Relaxed structures from a DFT study of C at the Σ5 (001) twist grain boundary in fcc Rh

They can include metastable forms and reference structures, such as a clean host or a free molecule. Learned potentials proposed many of the starting structures, and made any amorphous part.

A periodic cell (CRh150), relaxed in r2SCAN with the first 20 atoms held:
151
Lattice="6.0093 6.0093 0 -6.0093 6.0093 0 -1.7949 2.9904 29.013" pbc="T T T"
Rh 1.199 3.612 0.053
Rh 1.199 9.621 0.053
Rh -1.803 6.61 1.849
Rh 4.206 6.611 1.849
Rh 0.623 1.818 2.097
Rh -0.586 4.186 2.097
Rh -4.228 5.393 2.096
Rh 1.781 5.392 2.096
Rh 0.623 7.827 2.097
Rh -3.02 9.035 2.098
Rh 2.989 9.035 2.098
Rh -0.586 10.195 2.097
Rh -1.814 4.178 28.816
Rh -4.18 5.386 28.814
Rh -3.021 7.82 28.818
Rh 2.988 7.82 28.818
Rh -5.389 9.029 28.817
Rh 0.62 9.029 28.817
Rh -1.814 10.187 28.816
Rh -4.18 11.394 28.814
Rh -1.208 2.394 3.908
Rh 1.201 3.61 3.949
Rh -2.403 4.825 3.909
Rh 3.607 4.824 3.911
Rh -0.015 6.016 3.912
Rh -3.597 7.21 3.912
Rh 2.412 7.209 3.911
Rh -1.208 8.403 3.909
Rh 1.201 9.618 3.949
Rh -0.015 12.025 3.911
Rh 0.594 1.802 5.818
Rh -0.613 4.216 5.819
Rh -4.209 5.423 5.822
Rh 1.8 5.421 5.824
Rh -1.807 6.616 5.82
Rh 4.202 6.616 5.818
Rh 0.596 7.81 5.818
Rh -3.003 9.016 5.819
Rh 3.009 9.019 5.816
Rh -0.613 10.224 5.817
Rh -1.203 2.414 7.712
Rh 1.188 3.614 7.719
Rh -2.418 4.812 7.716
Rh -0.007 6.019 7.717
Rh -3.607 7.223 7.716
Rh 2.406 7.227 7.714
Rh -1.203 8.424 7.715
Rh 1.192 9.625 7.715
Rh -2.42 10.821 7.712
Rh -0.009 12.027 7.714
Rh -0.611 4.226 9.616
Rh -4.22 5.421 9.616
Rh 1.795 5.427 9.608
Rh -1.816 6.616 9.611
Rh 4.199 6.617 9.607
Rh -5.412 7.818 9.617
Rh 0.6 7.822 9.613
Rh -3.022 9.026 9.613
Rh 2.986 9.029 9.615
Rh -0.609 10.223 9.599
Rh -1.216 2.413 11.48
Rh 1.204 3.649 11.501
Rh -2.437 4.833 11.523
Rh -0.002 6.033 11.515
Rh -3.63 7.211 11.524
Rh 2.386 7.213 11.522
Rh -1.206 8.431 11.487
Rh 1.195 9.641 11.534
Rh -2.412 10.841 11.51
Rh -0.003 12.011 11.516
Rh -0.655 4.246 13.299
Rh 4.202 6.623 13.334
Rh -5.432 7.912 13.348
Rh -2.977 9.025 13.306
Rh 2.999 9.005 13.344
Rh -1.803 6.648 13.352
Rh 0.573 7.848 13.361
Rh -0.627 10.223 13.359
Rh -4.218 5.418 13.591
Rh 1.813 5.447 13.576
C -5.414 8.928 15.095
Rh -1.282 2.355 15.389
Rh -1.194 8.385 15.403
Rh 0.029 4.828 15.628
Rh -3.582 9.599 15.639
Rh -2.385 5.962 15.666
Rh -4.753 7.092 15.659
Rh 1.248 7.18 15.653
Rh 2.383 9.631 15.666
Rh 0.016 10.8 15.676
Rh -2.398 11.956 15.659
Rh -1.799 4.182 17.509
Rh -4.193 5.379 17.545
Rh 1.828 5.397 17.533
Rh -0.579 6.598 17.492
Rh -2.951 7.783 17.512
Rh 3.035 7.796 17.487
Rh -5.405 8.981 17.546
Rh 0.604 8.981 17.487
Rh -1.781 10.173 17.506
Rh -0.601 12.581 17.514
Rh -1.188 2.378 19.404
Rh 0.007 4.785 19.399
Rh -2.379 5.992 19.404
Rh -4.792 7.195 19.408
Rh 1.211 7.193 19.403
Rh -1.181 8.396 19.412
Rh -3.587 9.585 19.4
Rh 2.423 9.572 19.407
Rh 0.016 10.792 19.415
Rh -2.386 11.999 19.405
Rh -1.796 4.187 21.301
Rh -4.194 5.389 21.3
Rh 1.817 5.389 21.303
Rh -0.58 6.589 21.304
Rh -2.99 7.785 21.303
Rh 3.019 7.785 21.301
Rh -5.397 9.001 21.301
Rh 0.615 8.997 21.301
Rh -1.796 10.195 21.298
Rh -0.583 12.601 21.308
Rh 0.015 4.79 23.2
Rh -2.392 5.987 23.198
Rh -4.796 7.201 23.2
Rh 1.212 7.199 23.201
Rh -7.206 8.395 23.197
Rh -1.198 8.396 23.196
Rh -3.596 9.599 23.197
Rh 2.416 9.596 23.199
Rh 0.018 10.8 23.2
Rh -2.392 11.995 23.199
Rh -1.785 4.194 25.095
Rh -4.199 5.403 25.095
Rh -0.592 6.597 25.093
Rh -2.994 7.791 25.092
Rh 3.016 7.791 25.093
Rh -5.408 8.997 25.093
Rh 0.602 8.998 25.093
Rh -1.785 10.203 25.095
Rh -4.199 11.412 25.095
Rh -0.593 12.605 25.091
Rh 0.002 4.81 27.004
Rh -2.384 6.003 27.002
Rh -4.814 7.197 27.003
Rh 1.195 7.197 27.003
Rh -7.2 8.388 27.005
Rh -1.192 8.389 27.005
Rh -3.599 9.604 26.965
Rh 2.411 9.605 26.965
Rh 0.003 10.82 27.004
Rh -2.384 12.012 27.002

A periodic cell (CRh150), relaxed in r2SCAN with the first 20 atoms held:
151
Lattice="6.0093 6.0093 0 -6.0093 6.0093 0 -1.7949 2.9904 29.013" pbc="T T T"
Rh 1.199 3.612 0.053
Rh 1.199 9.621 0.053
Rh -1.803 6.61 1.849
Rh 4.206 6.611 1.849
Rh 0.623 1.818 2.097
Rh -0.586 4.186 2.097
Rh -4.228 5.393 2.096
Rh 1.781 5.392 2.096
Rh 0.623 7.827 2.097
Rh -3.02 9.035 2.098
Rh 2.989 9.035 2.098
Rh -0.586 10.195 2.097
Rh -1.814 4.178 28.816
Rh -4.18 5.386 28.814
Rh -3.021 7.82 28.818
Rh 2.988 7.82 28.818
Rh -5.389 9.029 28.817
Rh 0.62 9.029 28.817
Rh -1.814 10.187 28.816
Rh -4.18 11.394 28.814
Rh -1.203 2.394 3.909
Rh 1.206 3.608 3.949
Rh -2.397 4.824 3.911
Rh 3.612 4.825 3.911
Rh -0.009 6.015 3.912
Rh -3.591 7.209 3.911
Rh 2.418 7.209 3.911
Rh -1.203 8.403 3.908
Rh 1.206 9.617 3.947
Rh -0.01 12.024 3.912
Rh 0.606 1.8 5.817
Rh -0.604 4.214 5.819
Rh -4.197 5.421 5.823
Rh 1.811 5.421 5.824
Rh -1.796 6.616 5.819
Rh 4.213 6.614 5.818
Rh 0.607 7.809 5.819
Rh -2.991 9.017 5.817
Rh 3.019 9.017 5.819
Rh -0.601 10.222 5.817
Rh -1.185 2.411 7.715
Rh 1.205 3.617 7.716
Rh -2.404 4.811 7.715
Rh 0.007 6.018 7.716
Rh -3.591 7.226 7.714
Rh 2.419 7.225 7.717
Rh -1.185 8.421 7.712
Rh 1.205 9.623 7.72
Rh -2.4 10.816 7.713
Rh 0.009 12.024 7.712
Rh -0.591 4.225 9.613
Rh -4.196 5.424 9.616
Rh 1.82 5.417 9.607
Rh -1.798 6.615 9.612
Rh 4.216 6.612 9.608
Rh -5.402 7.821 9.599
Rh 0.62 7.823 9.616
Rh -2.999 9.022 9.613
Rh 3.01 9.029 9.616
Rh -0.587 10.236 9.615
Rh -1.185 2.407 11.487
Rh 1.226 3.617 11.512
Rh -2.402 4.835 11.524
Rh 0.043 6.01 11.499
Rh -3.614 7.214 11.517
Rh 2.426 7.213 11.514
Rh -1.194 8.426 11.48
Rh 1.227 9.652 11.525
Rh -2.398 10.837 11.522
Rh 0.026 12.029 11.532
Rh -0.59 4.181 13.306
Rh -1.704 6.634 13.349
Rh 0.64 7.87 13.299
Rh -2.99 9.019 13.333
Rh -0.609 10.227 13.346
Rh 4.238 6.641 13.36
Rh -5.402 7.842 13.36
Rh 3.044 9.013 13.352
Rh -4.194 5.421 13.593
Rh 1.842 5.399 13.573
C -0.674 6.612 15.087
Rh -1.217 2.39 15.403
Rh -1.237 8.488 15.389
Rh -0.006 4.779 15.641
Rh 1.234 7.179 15.623
Rh -2.508 5.948 15.663
Rh -4.812 7.19 15.673
Rh -3.657 9.605 15.659
Rh 2.369 9.592 15.668
Rh 0.029 10.833 15.668
Rh -2.423 11.965 15.653
Rh -1.819 4.148 17.513
Rh -4.223 5.39 17.547
Rh 1.804 5.378 17.532
Rh -0.621 6.603 17.546
Rh -3.032 7.808 17.515
Rh 3.003 7.785 17.493
Rh -5.437 8.985 17.508
Rh 0.59 9.003 17.51
Rh -1.808 10.18 17.485
Rh -0.621 12.613 17.485
Rh -1.205 2.38 19.412
Rh -0.018 4.785 19.401
Rh -2.407 5.991 19.406
Rh -4.821 7.188 19.417
Rh 1.191 7.197 19.4
Rh -1.215 8.396 19.405
Rh -3.613 9.592 19.405
Rh 2.398 9.585 19.403
Rh -0.031 10.793 19.408
Rh -2.408 12.005 19.401
Rh -1.817 4.188 21.302
Rh -4.215 5.392 21.299
Rh 1.796 5.391 21.304
Rh -0.6 6.594 21.306
Rh -3.011 7.79 21.303
Rh 2.995 7.787 21.3
Rh -5.419 9.003 21.298
Rh 0.592 9.002 21.301
Rh -1.816 10.198 21.301
Rh -0.605 12.601 21.306
Rh 0.002 4.793 23.2
Rh -2.408 5.987 23.2
Rh -4.813 7.201 23.2
Rh 1.196 7.204 23.201
Rh -7.222 8.398 23.196
Rh -1.214 8.397 23.197
Rh -3.612 9.599 23.196
Rh 2.398 9.599 23.195
Rh 0 10.801 23.202
Rh -2.409 11.999 23.202
Rh -1.796 4.195 25.094
Rh -4.211 5.404 25.095
Rh -0.605 6.598 25.091
Rh -3.005 7.792 25.092
Rh 3.005 7.792 25.094
Rh -5.419 8.999 25.094
Rh 0.591 8.999 25.095
Rh -1.796 10.204 25.095
Rh -4.211 11.413 25.095
Rh -0.604 12.607 25.091
Rh -0.002 4.812 27.003
Rh -2.39 6.004 27.002
Rh -4.82 7.197 27.003
Rh 1.188 7.197 27.003
Rh -7.206 8.389 27.005
Rh -1.198 8.389 27.005
Rh -3.604 9.605 26.964
Rh 2.405 9.605 26.965
Rh -0.002 10.821 27.004
Rh -2.39 12.013 27.002

A periodic cell (CRh150), relaxed in r2SCAN with the first 20 atoms held:
151
Lattice="6.0093 6.0093 0 -6.0093 6.0093 0 -1.7949 2.9904 29.013" pbc="T T T"
Rh 1.199 3.612 0.053
Rh 1.199 9.621 0.053
Rh -1.803 6.61 1.849
Rh 4.206 6.611 1.849
Rh 0.623 1.818 2.097
Rh -0.586 4.186 2.097
Rh -4.228 5.393 2.096
Rh 1.781 5.392 2.096
Rh 0.623 7.827 2.097
Rh -3.02 9.035 2.098
Rh 2.989 9.035 2.098
Rh -0.586 10.195 2.097
Rh -1.814 4.178 28.816
Rh -4.18 5.386 28.814
Rh -3.021 7.82 28.818
Rh 2.988 7.82 28.818
Rh -5.389 9.029 28.817
Rh 0.62 9.029 28.817
Rh -1.814 10.187 28.816
Rh -4.18 11.394 28.814
Rh -1.209 2.388 3.909
Rh 1.2 3.603 3.949
Rh -2.403 4.819 3.911
Rh 3.606 4.819 3.912
Rh -0.016 6.01 3.911
Rh -3.597 7.204 3.909
Rh 2.412 7.204 3.911
Rh -1.209 8.398 3.908
Rh 1.2 9.613 3.949
Rh -0.016 12.019 3.911
Rh 0.593 1.791 5.82
Rh -0.614 4.204 5.817
Rh -4.211 5.411 5.823
Rh 1.8 5.411 5.824
Rh -1.81 6.605 5.818
Rh 4.203 6.604 5.819
Rh 0.593 7.799 5.818
Rh -3.004 9.007 5.819
Rh 3.006 9.007 5.817
Rh -0.615 10.212 5.817
Rh -1.206 2.396 7.715
Rh 1.187 3.599 7.72
Rh -2.42 4.798 7.711
Rh -0.01 6.005 7.713
Rh -3.608 7.21 7.717
Rh 2.401 7.207 7.713
Rh -1.206 8.406 7.712
Rh 1.188 9.607 7.717
Rh -2.418 10.804 7.715
Rh -0.006 12.01 7.716
Rh -0.611 4.206 9.614
Rh -4.218 5.396 9.616
Rh 1.785 5.402 9.608
Rh -1.818 6.592 9.61
Rh 4.196 6.593 9.607
Rh -5.414 7.799 9.615
Rh 0.595 7.805 9.612
Rh -3.024 9.005 9.616
Rh 2.998 9.007 9.599
Rh -0.608 10.213 9.617
Rh -1.221 2.401 11.488
Rh 1.18 3.604 11.517
Rh -2.427 4.801 11.532
Rh -0.003 5.994 11.522
Rh -3.63 7.174 11.522
Rh 2.381 7.2 11.51
Rh -1.212 8.4 11.48
Rh 1.211 9.612 11.519
Rh -2.444 10.821 11.499
Rh 0 11.996 11.525
Rh -1.796 6.602 13.345
Rh 4.195 6.638 13.308
Rh 0.589 7.809 13.334
Rh -3.042 8.959 13.296
Rh -0.699 10.193 13.348
Rh -0.634 4.179 13.36
Rh -5.445 7.816 13.353
Rh 2.999 8.987 13.358
Rh -4.218 5.397 13.593
Rh 1.766 5.416 13.575
C -1.724 10.199 15.089
Rh -1.18 2.4 15.404
Rh -1.161 8.322 15.389
Rh -3.632 9.63 15.626
Rh -2.391 12.031 15.64
Rh 0.027 4.843 15.656
Rh -2.424 5.976 15.667
Rh -4.767 7.216 15.665
Rh 1.258 7.204 15.657
Rh 2.414 9.618 15.675
Rh 0.112 10.86 15.664
Rh -1.776 4.196 17.485
Rh -4.182 5.408 17.546
Rh 1.808 5.421 17.533
Rh -0.589 6.628 17.486
Rh -2.986 7.805 17.509
Rh 3.04 7.824 17.508
Rh -5.399 9.023 17.494
Rh 0.635 9 17.515
Rh -1.776 10.206 17.546
Rh -0.577 12.66 17.512
Rh -1.189 2.41 19.412
Rh 0.011 4.805 19.402
Rh -2.366 6.017 19.408
Rh -4.794 7.223 19.405
Rh 1.217 7.216 19.407
Rh -1.179 8.413 19.405
Rh -3.587 9.611 19.399
Rh 2.425 9.62 19.415
Rh 0.009 10.82 19.406
Rh -2.38 12.025 19.401
Rh -1.791 4.209 21.301
Rh -4.191 5.41 21.3
Rh 1.818 5.41 21.304
Rh -0.58 6.612 21.306
Rh -2.989 7.806 21.301
Rh 3.023 7.806 21.298
Rh -5.392 9.021 21.3
Rh 0.615 9.019 21.303
Rh -1.795 10.216 21.302
Rh -0.578 12.622 21.307
Rh 0.019 4.806 23.201
Rh -2.389 6.004 23.202
Rh -4.795 7.216 23.198
Rh 1.215 7.216 23.198
Rh -7.205 8.411 23.196
Rh -1.194 8.412 23.197
Rh -3.593 9.612 23.198
Rh 2.416 9.614 23.198
Rh 0.018 10.817 23.2
Rh -2.391 12.011 23.2
Rh -1.784 4.205 25.093
Rh -4.198 5.414 25.095
Rh -0.592 6.608 25.093
Rh -2.993 7.802 25.093
Rh 3.017 7.802 25.092
Rh -5.407 9.009 25.095
Rh 0.603 9.009 25.093
Rh -1.783 10.214 25.094
Rh -4.198 11.423 25.095
Rh -0.592 12.617 25.091
Rh 0.004 4.817 27.004
Rh -2.383 6.009 27.003
Rh -4.814 7.202 27.003
Rh 1.196 7.202 27.002
Rh -7.201 8.394 27.005
Rh -1.19 8.395 27.004
Rh -3.598 9.609 26.965
Rh 2.411 9.609 26.965
Rh 0.004 10.826 27.004
Rh -2.384 12.018 27.002

A periodic cell (CRh150), relaxed in r2SCAN with the first 20 atoms held:
151
Lattice="6.0093 6.0093 0 -6.0093 6.0093 0 -1.7949 2.9904 29.013" pbc="T T T"
Rh 1.199 3.612 0.053
Rh 1.199 9.621 0.053
Rh -1.803 6.61 1.849
Rh 4.206 6.611 1.849
Rh 0.623 1.818 2.097
Rh -0.586 4.186 2.097
Rh -4.228 5.393 2.096
Rh 1.781 5.392 2.096
Rh 0.623 7.827 2.097
Rh -3.02 9.035 2.098
Rh 2.989 9.035 2.098
Rh -0.586 10.195 2.097
Rh -1.814 4.178 28.816
Rh -4.18 5.386 28.814
Rh -3.021 7.82 28.818
Rh 2.988 7.82 28.818
Rh -5.389 9.029 28.817
Rh 0.62 9.029 28.817
Rh -1.814 10.187 28.816
Rh -4.18 11.394 28.814
Rh -1.203 2.388 3.908
Rh 1.205 3.603 3.949
Rh -2.398 4.818 3.912
Rh 3.611 4.818 3.912
Rh -0.011 6.01 3.909
Rh -3.592 7.203 3.911
Rh 2.417 7.203 3.911
Rh -1.204 8.397 3.908
Rh 1.205 9.613 3.949
Rh -0.01 12.019 3.911
Rh 0.606 1.792 5.819
Rh -0.605 4.202 5.819
Rh -4.199 5.411 5.824
Rh 1.81 5.409 5.823
Rh -1.798 6.603 5.82
Rh 4.212 6.604 5.818
Rh 0.604 7.797 5.817
Rh -2.992 9.006 5.818
Rh 3.016 9.007 5.816
Rh -0.604 10.211 5.818
Rh -1.189 2.394 7.715
Rh 1.204 3.601 7.719
Rh -2.403 4.794 7.716
Rh 0.007 6.001 7.716
Rh -3.592 7.211 7.716
Rh 2.414 7.209 7.713
Rh -1.189 8.403 7.712
Rh 1.2 9.607 7.716
Rh -2.402 10.804 7.714
Rh 0.009 12.011 7.712
Rh -0.589 4.203 9.616
Rh -4.2 5.393 9.608
Rh 1.815 5.401 9.615
Rh -1.794 6.593 9.61
Rh 4.213 6.606 9.594
Rh -5.392 7.802 9.613
Rh 0.619 7.799 9.615
Rh -3.002 9.01 9.617
Rh 3.005 9.006 9.614
Rh -0.595 10.212 9.612
Rh -1.202 2.388 11.487
Rh 1.225 3.608 11.524
Rh -2.4 4.789 11.516
Rh 0.034 5.989 11.523
Rh -3.609 7.168 11.498
Rh 2.411 7.186 11.531
Rh -1.191 8.405 11.479
Rh 1.219 9.615 11.524
Rh -2.4 10.828 11.516
Rh 0.009 11.999 11.511
Rh -1.749 6.576 13.302
Rh -5.437 7.806 13.307
Rh 0.61 7.824 13.345
Rh -2.983 8.921 13.341
Rh -0.598 10.205 13.334
Rh -0.603 4.173 13.352
Rh 4.231 6.606 13.36
Rh 3.035 8.982 13.359
Rh -4.218 5.369 13.576
Rh 1.817 5.397 13.595
C -2.99 7.874 15.067
Rh -1.201 2.413 15.402
Rh -1.118 8.443 15.389
Rh -2.424 5.971 15.631
Rh -4.818 7.209 15.635
Rh -0.009 4.836 15.668
Rh 1.229 7.177 15.663
Rh 2.365 9.628 15.656
Rh -3.651 9.71 15.664
Rh 0.004 10.86 15.661
Rh -2.412 12.015 15.674
Rh -1.817 4.2 17.492
Rh -4.223 5.402 17.534
Rh 1.798 5.42 17.545
Rh -0.597 6.616 17.509
Rh -3 7.827 17.549
Rh 3.01 7.826 17.485
Rh -5.452 9.023 17.512
Rh 0.58 9.012 17.488
Rh -1.795 10.235 17.515
Rh -0.615 12.643 17.504
Rh -1.211 2.402 19.412
Rh -0.018 4.808 19.404
Rh -2.403 6.015 19.4
Rh -4.818 7.222 19.403
Rh 1.192 7.234 19.409
Rh -1.205 8.421 19.405
Rh -3.613 9.613 19.406
Rh 2.404 9.614 19.401
Rh -0.011 10.82 19.405
Rh -2.413 12.027 19.415
Rh -1.815 4.211 21.3
Rh -4.212 5.411 21.304
Rh 1.799 5.412 21.3
Rh -0.599 6.613 21.306
Rh -3.008 7.807 21.302
Rh 2.999 7.811 21.302
Rh -5.415 9.023 21.303
Rh 0.594 9.023 21.301
Rh -1.812 10.218 21.303
Rh -0.599 12.624 21.303
Rh 0.003 4.808 23.198
Rh -2.404 6.004 23.2
Rh -4.81 7.217 23.2
Rh 1.197 7.219 23.202
Rh -7.219 8.413 23.196
Rh -1.211 8.414 23.197
Rh -3.609 9.614 23.197
Rh 2.402 9.616 23.199
Rh 0.002 10.818 23.199
Rh -2.407 12.013 23.201
Rh -1.795 4.206 25.095
Rh -4.21 5.415 25.095
Rh -0.603 6.608 25.092
Rh -3.003 7.803 25.092
Rh 3.006 7.803 25.091
Rh -5.417 9.009 25.094
Rh 0.592 9.01 25.095
Rh -1.794 10.216 25.093
Rh -4.21 11.423 25.095
Rh -0.603 12.618 25.092
Rh -0.002 4.816 27.003
Rh -2.389 6.009 27.002
Rh -4.819 7.202 27.003
Rh 1.19 7.202 27.003
Rh -7.205 8.395 27.004
Rh -1.197 8.396 27.004
Rh -3.604 9.61 26.965
Rh 2.406 9.61 26.965
Rh -0.002 10.826 27.003
Rh -2.389 12.018 27.002

A periodic cell (CRh150), relaxed in r2SCAN with the first 20 atoms held:
151
Lattice="6.0093 6.0093 0 -6.0093 6.0093 0 -1.7949 2.9904 29.013" pbc="T T T"
Rh 1.199 3.612 0.053
Rh 1.199 9.621 0.053
Rh -1.803 6.61 1.849
Rh 4.206 6.611 1.849
Rh 0.623 1.818 2.097
Rh -0.586 4.186 2.097
Rh -4.228 5.393 2.096
Rh 1.781 5.392 2.096
Rh 0.623 7.827 2.097
Rh -3.02 9.035 2.098
Rh 2.989 9.035 2.098
Rh -0.586 10.195 2.097
Rh -1.814 4.178 28.816
Rh -4.18 5.386 28.814
Rh -3.021 7.82 28.818
Rh 2.988 7.82 28.818
Rh -5.389 9.029 28.817
Rh 0.62 9.029 28.817
Rh -1.814 10.187 28.816
Rh -4.18 11.394 28.814
Rh -1.203 2.393 3.908
Rh 1.206 3.608 3.948
Rh -2.398 4.824 3.912
Rh 3.611 4.825 3.912
Rh -0.01 6.015 3.91
Rh -3.591 7.208 3.909
Rh 2.417 7.21 3.911
Rh -1.203 8.404 3.908
Rh 1.206 9.618 3.948
Rh -0.01 12.024 3.911
Rh 0.605 1.801 5.821
Rh -0.602 4.215 5.817
Rh -4.2 5.421 5.823
Rh 1.811 5.423 5.822
Rh -1.798 6.616 5.817
Rh 4.213 6.615 5.819
Rh 0.605 7.811 5.819
Rh -2.994 9.018 5.817
Rh 3.019 9.017 5.818
Rh -0.604 10.222 5.818
Rh -1.189 2.412 7.716
Rh 1.203 3.615 7.718
Rh -2.401 4.813 7.714
Rh 0.008 6.018 7.715
Rh -3.59 7.227 7.717
Rh 2.416 7.225 7.713
Rh -1.188 8.421 7.712
Rh 1.202 9.626 7.721
Rh -2.404 10.818 7.714
Rh 0.008 12.028 7.714
Rh -0.588 4.237 9.611
Rh -4.194 5.414 9.609
Rh 1.81 5.424 9.616
Rh -1.8 6.616 9.613
Rh 4.215 6.614 9.608
Rh -5.389 7.819 9.615
Rh 0.613 7.82 9.614
Rh -3.002 9.026 9.621
Rh 3.017 9.029 9.604
Rh -0.589 10.233 9.619
Rh -1.196 2.42 11.472
Rh 1.202 3.617 11.51
Rh -2.404 4.829 11.531
Rh 0.025 6.016 11.531
Rh -3.589 7.212 11.523
Rh 2.398 7.237 11.502
Rh -1.183 8.412 11.485
Rh 1.22 9.644 11.512
Rh -2.403 10.839 11.472
Rh 0.047 12.037 11.505
Rh 3.017 9.02 13.342
Rh -0.625 4.179 13.352
Rh -1.763 6.629 13.364
Rh 4.254 6.716 13.356
Rh -5.396 7.848 13.352
Rh 0.601 7.862 13.36
Rh -2.98 8.981 13.39
Rh -0.58 10.22 13.38
Rh -4.203 5.424 13.614
Rh 1.719 5.444 13.628
C -2.412 10.89 13.927
Rh -1.212 2.383 15.425
Rh -1.193 8.365 15.441
Rh -0.007 4.806 15.675
Rh -2.43 5.964 15.659
Rh -4.802 7.163 15.663
Rh 1.199 7.188 15.682
Rh -3.661 9.567 15.718
Rh 2.376 9.598 15.658
Rh 0.028 10.797 15.713
Rh -2.425 11.91 15.672
Rh -1.81 4.169 17.484
Rh -4.208 5.381 17.53
Rh 1.792 5.389 17.538
Rh -0.616 6.598 17.495
Rh -3.004 7.781 17.502
Rh 3.003 7.811 17.501
Rh -5.441 8.978 17.495
Rh 0.592 8.98 17.508
Rh -1.8 10.162 17.518
Rh -0.623 12.611 17.491
Rh -1.212 2.382 19.405
Rh -0.019 4.783 19.404
Rh -2.403 5.99 19.405
Rh -4.819 7.195 19.405
Rh 1.196 7.195 19.409
Rh -1.206 8.385 19.413
Rh -3.613 9.585 19.403
Rh 2.398 9.598 19.419
Rh -0.018 10.796 19.406
Rh -2.405 12.004 19.402
Rh -1.81 4.187 21.304
Rh -4.211 5.388 21.3
Rh 1.798 5.388 21.303
Rh -0.598 6.59 21.307
Rh -3.01 7.786 21.3
Rh 2.998 7.787 21.302
Rh -5.415 9 21.299
Rh 0.592 9 21.303
Rh -1.814 10.198 21.3
Rh -0.601 12.603 21.305
Rh 0.004 4.79 23.201
Rh -2.405 5.988 23.201
Rh -4.811 7.201 23.198
Rh 1.198 7.2 23.2
Rh -7.22 8.395 23.196
Rh -1.211 8.397 23.195
Rh -3.608 9.597 23.197
Rh 2.4 9.598 23.198
Rh 0.002 10.802 23.199
Rh -2.407 11.996 23.2
Rh -1.794 4.194 25.094
Rh -4.21 5.403 25.093
Rh -0.603 6.597 25.091
Rh -3.004 7.791 25.092
Rh 3.006 7.791 25.092
Rh -5.417 8.999 25.096
Rh 0.592 8.998 25.094
Rh -1.795 10.203 25.093
Rh -4.209 11.412 25.095
Rh -0.603 12.607 25.091
Rh -0.002 4.811 27.004
Rh -2.39 6.004 27.003
Rh -4.82 7.197 27.003
Rh 1.189 7.197 27.004
Rh -7.206 8.389 27.005
Rh -1.196 8.389 27.004
Rh -3.603 9.604 26.965
Rh 2.406 9.604 26.965
Rh -0.001 10.82 27.003
Rh -2.389 12.013 27.002
